Relaxed point defects in Y2Si2O7 (P21/m)

Each is one defect in a periodic cell, named by the atoms that it adds and removes. Nearby atoms may have rearranged, and its site needn't be the most stable one. Unless it was free, the lattice is the bulk crystal's, which may come from another functional.

One interstitial Au atom (AuO42Si12Y12, charge +3), loosely relaxed in r2SCAN:
67
Lattice="5.0385 -8.0742 -0.0023 7.4035 0 -6.9528 7.712 0 6.9459" pbc="T T T"
Si 10.679 -5.97 -5.985
Y 13.039 -7.99 -5.23
O 7.148 -1.93 -4.704
O 11.601 -6.01 -4.599
O 9.743 -3.401 -4.179
O 9.917 -0.649 -4.174
O 4.825 -0.661 -4.11
Si 10.645 -2.076 -4
Si 5.763 -1.942 -3.905
Si 11.911 -6.059 -2.964
O 12.777 -7.414 -2.862
O 7.589 -4.742 -2.866
O 7.699 -7.469 -2.821
O 12.737 -4.662 -2.826
O 10.888 -2.159 -2.331
O 5.914 -1.912 -2.262
O 10.512 -6.08 -2.153
O 15.485 -5.911 -2.248
Y 9.469 -4.091 -2.03
Y 9.609 -0.031 -1.876
Y 4.57 -3.949 -1.687
Y 4.457 -0.096 -1.719
Y 14.456 -4.051 -1.549
O 3.259 -2.066 -1.291
O 8.398 -2.025 -1.272
O 13.303 -2.145 -1.161
Si 6.829 -1.982 -0.877
Si 11.734 -2.044 -0.908
O 1.073 -0.705 -0.314
O 11.24 -0.676 -0.28
O 6.275 -3.365 -0.237
O 16.197 -3.375 -0.179
O 10.971 -3.303 -0.058
O 6.232 -0.704 -0.116
O 8.759 -4.823 -0.005
O 14.106 -7.437 0.132
O 8.852 -7.436 0.263
O 18.877 -7.361 0.31
O 3.91 -4.677 0.255
O 13.651 -4.759 0.36
Si 13.395 -6.271 0.911
Si 8.301 -6.103 0.941
Au 9.14 -3.103 0.935
O 11.842 -6.411 1.285
O 16.827 -5.894 1.303
O 6.771 -6.031 1.368
Y 15.915 -7.861 1.703
Y 5.562 -4.126 1.723
Y 15.532 -4.064 1.804
Y 5.441 -0.061 1.821
Y 11.32 -4.482 1.929
O 4.669 -2.136 2.219
O 9.655 -1.655 2.201
O 14.267 -6.186 2.321
O 9.302 -5.938 2.262
O 7.631 -3.118 2.271
O 12.81 -3.42 2.913
Si 8.262 -1.794 3.064
O 7.307 -0.545 3.053
Si 9.493 -6.001 3.946
Si 14.492 -6.154 3.987
O 10.143 -7.465 4.148
O 10.526 -4.754 4.061
O 8.483 -2.248 4.596
O 13.095 -6.119 4.784
Y 6.961 -0.033 5.308
Si 9.407 -2.073 6.033

One interstitial Au atom (AuO42Si12Y12, charge +1), loosely relaxed in r2SCAN:
67
Lattice="5.0385 -8.0742 -0.0023 7.4035 0 -6.9528 7.712 0 6.9459" pbc="T T T"
Si 10.685 -6.043 -6.016
Y 12.995 -8.009 -5.188
O 7.012 -2.006 -4.763
O 11.602 -6.057 -4.612
O 9.813 -3.403 -4.126
O 9.835 -0.652 -4.139
Si 5.589 -2.023 -4.014
Si 10.659 -2.034 -3.981
Si 11.868 -6.084 -2.964
O 12.747 -7.429 -2.837
O 7.665 -4.706 -2.827
O 12.652 -4.685 -2.786
O 5.791 -2.031 -2.356
O 10.894 -2.028 -2.319
O 10.454 -6.129 -2.189
O 15.488 -6.012 -2.2
Y 14.638 -8.058 -1.844
Y 9.58 -4.088 -1.843
Y 4.434 -3.989 -1.756
Y 4.406 -0.091 -1.752
Y 14.513 -3.973 -1.716
O 8.251 -2.031 -1.447
O 3.291 -2.041 -1.267
O 13.398 -2.013 -1.309
Si 6.674 -2.03 -0.963
Si 11.843 -2.026 -0.931
O 6.169 -3.376 -0.253
O 6.166 -0.683 -0.258
O 11.284 -3.378 -0.24
O 16.27 -3.368 -0.199
O 1.161 -0.678 -0.202
O 11.284 -0.681 -0.23
O 18.955 -7.39 0.247
O 13.997 -7.332 0.158
O 8.937 -4.816 0.154
O 3.859 -4.714 0.242
O 8.864 -7.463 0.254
O 13.902 -4.682 0.269
Au 8.914 -2.035 0.48
Si 8.307 -6.098 0.902
Si 13.364 -6.057 0.907
O 6.751 -6.052 1.289
O 11.8 -6.122 1.272
O 16.834 -6.022 1.307
Y 10.713 -4.22 1.741
Y 10.598 -8.051 1.763
Y 15.744 -7.913 1.757
Y 5.586 -4.12 1.766
Y 15.64 -4.081 1.776
O 4.663 -2.047 2.191
O 9.234 -6.067 2.307
O 14.258 -6.073 2.324
O 9.712 -2.034 2.349
O 12.491 -3.412 2.782
O 12.464 -0.65 2.8
O 7.422 -3.409 2.882
O 7.422 -0.651 2.874
Si 8.224 -2.03 3.08
Si 14.508 -6.063 3.98
Si 9.486 -6.049 3.959
O 10.284 -7.44 4.139
O 15.349 -7.436 4.113
O 10.348 -4.694 4.083
O 8.518 -2.025 4.691
O 13.108 -6.053 4.771
Y 7.125 -0.046 5.228
Si 9.45 -2.027 6.081

One interstitial Au atom (AuO42Si12Y12, charge -1), loosely relaxed in r2SCAN:
67
Lattice="5.0385 -8.0742 -0.0023 7.4035 0 -6.9528 7.712 0 6.9459" pbc="T T T"
Si 10.663 -6.018 -6.008
Y 12.952 -8.007 -5.158
O 6.997 -2.011 -4.774
O 11.61 -5.985 -4.623
O 9.831 -3.392 -4.14
O 9.823 -0.648 -4.148
Si 5.572 -2.019 -4.018
Si 10.668 -2.017 -3.991
Si 11.84 -6.014 -2.969
O 12.705 -7.372 -2.851
O 7.623 -7.411 -2.8
O 7.637 -4.698 -2.843
O 12.662 -4.641 -2.777
O 5.722 -2.02 -2.364
O 10.918 -2.013 -2.335
O 10.421 -6.064 -2.211
O 15.462 -6.059 -2.198
O 8.209 -2.02 -1.851
Y 9.489 -3.987 -1.805
Y 4.405 -3.942 -1.776
Y 4.422 -0.094 -1.779
Y 9.49 -0.055 -1.802
Y 14.54 -3.951 -1.718
O 3.263 -2.013 -1.229
O 13.364 -2.012 -1.23
Si 6.779 -2.021 -1.002
Si 11.798 -2.016 -0.908
O 6.126 -3.386 -0.352
O 6.144 -0.645 -0.362
O 11.202 -3.353 -0.227
O 16.277 -3.361 -0.166
O 1.14 -0.666 -0.161
O 11.211 -0.677 -0.223
O 13.939 -7.256 0.137
O 8.912 -4.874 0.134
O 3.839 -4.697 0.231
O 8.884 -7.514 0.269
O 18.95 -7.366 0.266
O 13.903 -4.624 0.297
Au 8.519 -2.02 0.652
Si 8.319 -6.152 0.906
Si 13.333 -5.991 0.918
O 6.757 -6.075 1.288
O 11.769 -6.048 1.284
O 16.814 -6.04 1.327
Y 10.706 -8.052 1.722
Y 5.669 -4.081 1.718
Y 15.646 -8.008 1.783
Y 10.586 -4.091 1.783
Y 15.643 -4.085 1.799
O 4.68 -2.028 2.178
O 9.229 -6.085 2.312
O 14.227 -6.081 2.332
O 9.985 -2.015 2.737
O 12.487 -3.417 2.751
O 12.498 -0.613 2.755
O 7.471 -3.434 2.984
Si 8.339 -2.018 3.027
O 7.464 -0.608 2.991
Si 9.462 -6.092 3.966
Si 14.482 -6.054 3.985
O 10.29 -7.467 4.129
O 10.315 -4.732 4.118
O 8.449 -2.018 4.744
O 13.088 -6.04 4.786
Y 7.12 -0.072 5.236
Si 9.418 -2.01 6.094

One interstitial Au atom (AuO42Si12Y12, charge -3), loosely relaxed in r2SCAN:
67
Lattice="5.0385 -8.0742 -0.0023 7.4035 0 -6.9528 7.712 0 6.9459" pbc="T T T"
Y 12.847 -7.911 -5.145
O 7.012 -2.008 -4.747
O 11.659 -6.056 -4.546
O 9.805 -3.411 -4.12
O 9.699 -0.688 -4.078
O 4.79 -0.62 -4.085
Si 10.599 -2.018 -3.96
Si 5.624 -1.991 -3.94
O 7.602 -4.633 -2.971
Si 11.819 -6.05 -2.939
O 12.655 -7.427 -2.681
O 12.643 -4.663 -2.699
O 10.869 -2.05 -2.305
O 5.876 -1.995 -2.282
O 15.528 -6.067 -2.059
O 10.396 -6.035 -2.133
Y 4.557 -3.985 -1.784
Y 14.566 -4.015 -1.82
Y 9.535 -0.041 -1.793
Y 9.426 -3.983 -1.692
Y 4.397 -0.008 -1.695
O 13.383 -2.053 -1.305
O 3.314 -2.005 -1.276
O 8.315 -1.997 -1.223
Si 11.822 -2.059 -0.914
Si 6.751 -1.922 -0.84
Au 6.549 -6.048 -0.632
O 16.308 -3.444 -0.287
O 11.213 -3.365 -0.195
O 11.264 -0.702 -0.238
O 6.164 -0.567 -0.212
O 6.142 -3.206 -0.09
O 1.123 -0.819 -0.126
Si 18.032 -6.061 0.07
O 13.961 -7.418 0.196
O 18.975 -7.415 0.17
O 3.858 -4.707 0.185
O 13.95 -4.712 0.183
O 8.884 -7.418 0.337
O 8.91 -4.681 0.329
Si 13.402 -6.063 0.871
O 16.798 -6.07 1.15
Si 8.381 -6.042 1.093
O 11.842 -6.057 1.207
Y 15.696 -7.986 1.744
Y 15.69 -4.153 1.732
O 6.864 -6.04 1.751
Y 5.418 -4.169 1.828
Y 10.597 -7.896 1.88
Y 10.623 -4.213 1.873
O 14.368 -6.057 2.225
O 9.672 -2.055 2.165
O 4.6 -1.986 2.216
O 9.416 -6.049 2.348
O 7.367 -3.372 2.85
O 12.476 -3.341 2.847
O 7.44 -0.671 2.81
Si 8.272 -2.043 2.952
O 15.323 -7.468 3.976
Si 14.425 -6.055 3.976
O 12.755 -6.061 4.106
O 10.31 -7.515 4.215
O 10.323 -4.605 4.221
O 8.563 -2.017 4.614
Si 9.777 -6.059 4.812
Y 7.206 -0.073 5.151
Si 9.463 -2.073 6.038

One interstitial Au atom (AuO42Si12Y12, charge -2, atomic moments summing to 0.6 μB), loosely relaxed in r2SCAN:
67
Lattice="5.0385 -8.0742 -0.0023 7.4035 0 -6.9528 7.712 0 6.9459" pbc="T T T"
Si 10.681 -5.975 -5.983
Y 12.94 -7.994 -5.114
O 6.932 -2.008 -4.822
O 11.616 -5.954 -4.602
O 9.825 -3.387 -4.117
O 9.813 -0.655 -4.128
Si 10.665 -2.018 -3.965
Si 11.848 -5.965 -2.951
O 7.615 -7.412 -2.794
O 12.701 -7.337 -2.835
O 7.639 -4.706 -2.829
O 12.701 -4.615 -2.772
O 5.626 -2.02 -2.402
O 10.915 -2.014 -2.302
O 15.475 -6.123 -2.156
O 10.429 -6.012 -2.19
O 8.087 -2.013 -2.11
Y 4.366 -3.938 -1.786
Y 4.427 -0.062 -1.796
Y 14.578 -3.984 -1.701
Y 9.437 -3.893 -1.731
Y 9.434 -0.144 -1.745
O 13.394 -2.028 -1.251
O 3.251 -1.993 -1.231
Si 6.781 -2.024 -1.102
Si 11.833 -2.033 -0.887
O 6.129 -3.401 -0.453
O 6.167 -0.624 -0.47
O 11.302 -3.396 -0.211
O 11.314 -0.666 -0.201
O 16.29 -3.351 -0.139
O 1.13 -0.664 -0.133
O 13.934 -7.262 0.18
O 8.908 -4.915 0.16
O 3.855 -4.657 0.249
O 8.909 -7.557 0.282
O 18.972 -7.324 0.292
O 13.928 -4.631 0.317
Au 8.476 -2.032 0.591
Si 8.334 -6.206 0.929
Si 13.331 -5.982 0.94
O 6.765 -6.096 1.285
O 11.766 -6.057 1.287
O 16.824 -6.015 1.337
Y 5.786 -4.008 1.668
Y 5.798 -0.087 1.67
Y 15.624 -8.003 1.75
Y 10.532 -4.109 1.757
Y 15.648 -4.068 1.834
O 4.675 -2.036 2.201
O 9.217 -6.113 2.332
O 14.223 -6.061 2.352
O 9.908 -2.008 2.644
O 12.428 -3.416 2.719
O 12.459 -0.6 2.728
Si 13.226 -2.018 2.892
O 7.541 -3.502 3.043
Si 8.28 -2.008 3.021
O 7.534 -0.525 3.069
Si 9.46 -6.141 3.977
Si 14.475 -6.054 4.003
O 10.314 -7.496 4.132
O 10.294 -4.761 4.128
O 13.084 -6.028 4.805
O 8.457 -2.022 4.751
Y 7.112 -0.068 5.27
Si 9.411 -1.998 6.107

One interstitial Au atom (AuO42Si12Y12, atomic moments summing to 0.8 μB), loosely relaxed in r2SCAN:
67
Lattice="5.0385 -8.0742 -0.0023 7.4035 0 -6.9528 7.712 0 6.9459" pbc="T T T"
Si 10.683 -6.035 -6.016
Y 12.981 -8.012 -5.174
O 7.018 -2.016 -4.767
O 11.613 -6.026 -4.622
O 9.831 -3.405 -4.14
O 9.838 -0.657 -4.148
Si 5.59 -2.026 -4.021
Si 10.673 -2.033 -3.993
Si 11.863 -6.047 -2.971
O 7.641 -7.431 -2.821
O 12.733 -7.4 -2.846
O 7.656 -4.709 -2.84
O 12.672 -4.662 -2.797
O 5.756 -2.03 -2.364
O 10.924 -2.028 -2.337
O 10.449 -6.092 -2.2
O 15.485 -6.045 -2.198
Y 4.43 -3.973 -1.769
Y 9.537 -4.032 -1.826
Y 4.427 -0.094 -1.774
Y 9.55 -0.035 -1.824
Y 14.539 -3.965 -1.72
O 8.249 -2.03 -1.704
O 3.282 -2.031 -1.259
O 13.382 -2.022 -1.252
Si 6.748 -2.031 -1.002
Si 11.817 -2.029 -0.918
O 6.161 -3.388 -0.318
O 6.165 -0.67 -0.323
O 11.225 -3.367 -0.235
O 16.284 -3.371 -0.182
O 1.161 -0.677 -0.18
O 11.231 -0.691 -0.229
O 8.891 -7.48 0.25
O 13.966 -7.322 0.155
O 8.924 -4.83 0.153
O 3.863 -4.709 0.235
O 18.959 -7.383 0.252
O 13.913 -4.675 0.271
Au 8.61 -2.03 0.612
Si 8.322 -6.124 0.902
Si 13.354 -6.04 0.91
O 6.764 -6.069 1.286
O 11.791 -6.09 1.277
O 16.832 -6.039 1.31
Y 10.661 -8.054 1.737
Y 5.638 -4.106 1.736
Y 15.703 -7.97 1.766
Y 10.654 -4.159 1.761
Y 15.651 -4.092 1.784
O 4.68 -2.042 2.173
O 9.24 -6.085 2.308
O 14.252 -6.085 2.324
O 9.906 -2.029 2.572
O 12.502 -3.421 2.759
O 12.499 -0.632 2.769
O 7.468 -3.428 2.934
O 7.46 -0.634 2.936
Si 8.31 -2.029 3.053
Si 9.483 -6.08 3.962
Si 14.503 -6.068 3.979
O 10.297 -7.465 4.129
O 10.342 -4.724 4.101
O 8.482 -2.027 4.722
O 13.106 -6.057 4.775
Y 7.13 -0.07 5.233
Si 9.442 -2.024 6.087

One interstitial Au atom (AuO42Si12Y12, charge +2, atomic moments summing to 0.9 μB), loosely relaxed in r2SCAN:
67
Lattice="5.0385 -8.0742 -0.0023 7.4035 0 -6.9528 7.712 0 6.9459" pbc="T T T"
Si 10.705 -6.042 -6.026
Y 13.023 -7.996 -5.211
O 7.068 -1.999 -4.767
O 11.619 -6.072 -4.621
O 9.866 -0.636 -4.156
O 9.807 -3.4 -4.145
Si 5.648 -2.026 -4.019
Si 10.661 -2.036 -4.003
Si 11.887 -6.086 -2.974
O 12.783 -7.417 -2.834
O 7.684 -4.73 -2.834
O 12.643 -4.668 -2.799
O 5.819 -2.044 -2.36
O 10.903 -2.037 -2.339
O 10.472 -6.14 -2.199
O 15.517 -5.999 -2.198
Y 14.682 -8.037 -1.898
Y 9.608 -4.116 -1.908
Y 4.419 -0.095 -1.752
Y 4.474 -3.999 -1.743
Y 14.523 -3.981 -1.731
O 8.274 -2.025 -1.444
O 3.314 -2.049 -1.251
O 13.402 -2.024 -1.295
Si 6.681 -2.025 -0.97
Si 11.843 -2.042 -0.947
O 6.181 -0.686 -0.251
O 6.219 -3.37 -0.239
O 11.254 -3.377 -0.241
O 16.26 -3.369 -0.21
O 1.189 -0.672 -0.212
O 11.239 -0.722 -0.222
O 13.987 -7.515 0.217
O 18.957 -7.396 0.235
O 8.907 -7.309 0.195
O 13.925 -4.839 0.195
O 3.883 -4.712 0.24
O 8.936 -4.647 0.216
Au 8.957 -2.055 0.451
Si 13.377 -6.17 0.911
Si 8.319 -5.997 0.918
O 11.816 -6.175 1.273
O 6.767 -6.011 1.292
O 16.853 -6.019 1.295
Y 10.573 -8.05 1.762
Y 15.818 -7.904 1.793
Y 10.813 -4.254 1.773
Y 5.577 -4.11 1.773
Y 15.631 -4.102 1.75
O 4.663 -2.046 2.168
O 14.279 -6.109 2.314
O 9.256 -6.028 2.31
O 9.723 -2.05 2.317
O 12.574 -3.427 2.757
O 7.431 -0.668 2.835
O 12.514 -0.659 2.807
O 7.443 -3.409 2.864
Si 8.239 -2.033 3.082
Si 14.525 -6.087 3.974
Si 9.516 -6.035 3.963
O 15.37 -7.46 4.103
O 10.286 -7.445 4.133
O 10.399 -4.694 4.087
O 8.543 -2.019 4.681
O 13.126 -6.07 4.764
Y 7.139 -0.049 5.224
Si 9.467 -2.032 6.081
